Relaxed structures from a DFT study of a (001) superlattice of rutile TiO2 and SiO2; 5 and 1 cation planes in turn, stress-free

They can include metastable forms, forms that only their symmetry keeps from distorting, and reference structures, such as a clean host or a free molecule. Many lattices were held, and may come from another functional. Learned potentials proposed many of the starting structures, and made any amorphous part.

A crystal, started in the rutile structure (Ti5SiO12), loosely relaxed in PBEsol with the lattice free:
{"group": "Cmcm", "cell": {"a": 6.396, "b": 6.413, "c": 17.436}, "sites": [["O", "4c", 0, 0.1894, 0.25], ["O", "4c", 0, 0.2014, 0.75], ["O", "8e", 0.2075, 0.5, 0], ["O", "8f", 0, 0.1858, 0.0759], ["O", "8f", 0, 0.1884, 0.5754], ["O", "16h", 0.1956, 0.4967, 0.1652], ["Si", "4a", 0, 0, 0], ["Ti", "4c", 0, 0.4788, 0.25], ["Ti", "8f", 0, 0.0199, 0.6642], ["Ti", "8f", 0, 0.4851, 0.0809]]}

A crystal, started in the rutile structure (Ti5SiO12), relaxed in PBEsol with the lattice free:
{"group": "C2/m", "cell": {"a": 6.419, "b": 6.393, "c": 8.718, "beta": 90.2}, "sites": [["O", "4h", 0, 0.2926, 0.5], ["O", "4i", 0.1861, 0, 0.6516], ["O", "4i", 0.1873, 0, 0.3492], ["O", "4i", 0.1956, 0, 0.997], ["O", "8j", 0, 0.3044, 0.1695], ["Si", "2c", 0, 0, 0.5], ["Ti", "2b", 0, 0.5, 0], ["Ti", "4i", 0.0192, 0.5, 0.3383], ["Ti", "4i", 0.0242, 0, 0.1708]]}

A crystal, started in the rutile structure (Ti5SiO12), relaxed in r2SCAN+rVV10 with the lattice free:
{"group": "C2/m", "cell": {"a": 6.398, "b": 6.382, "c": 8.738, "beta": 90.16}, "sites": [["O", "4h", 0, 0.2917, 0.5], ["O", "4i", 0.1863, 0, 0.6508], ["O", "4i", 0.1874, 0, 0.3495], ["O", "4i", 0.1959, 0, 0.998], ["O", "8j", 0.0001, 0.3044, 0.8303], ["Si", "2c", 0, 0, 0.5], ["Ti", "2b", 0, 0.5, 0], ["Ti", "4i", 0.0165, 0.5, 0.3386], ["Ti", "4i", 0.0209, 0, 0.1715]]}

A crystal, started in the rutile structure (Ti5SiO12), relaxed in LDA with the lattice free:
{"group": "C2/m", "cell": {"a": 6.349, "b": 6.343, "c": 8.661, "beta": 90.13}, "sites": [["O", "4h", 0, 0.2918, 0.5], ["O", "4i", 0.1866, 0, 0.6521], ["O", "4i", 0.1889, 0, 0.3491], ["O", "4i", 0.1958, 0, 0.9966], ["O", "8j", 0.0004, 0.304, 0.8306], ["Si", "2c", 0, 0, 0.5], ["Ti", "2b", 0, 0.5, 0], ["Ti", "4i", 0.0152, 0.5, 0.3381], ["Ti", "4i", 0.0212, 0, 0.1708]]}
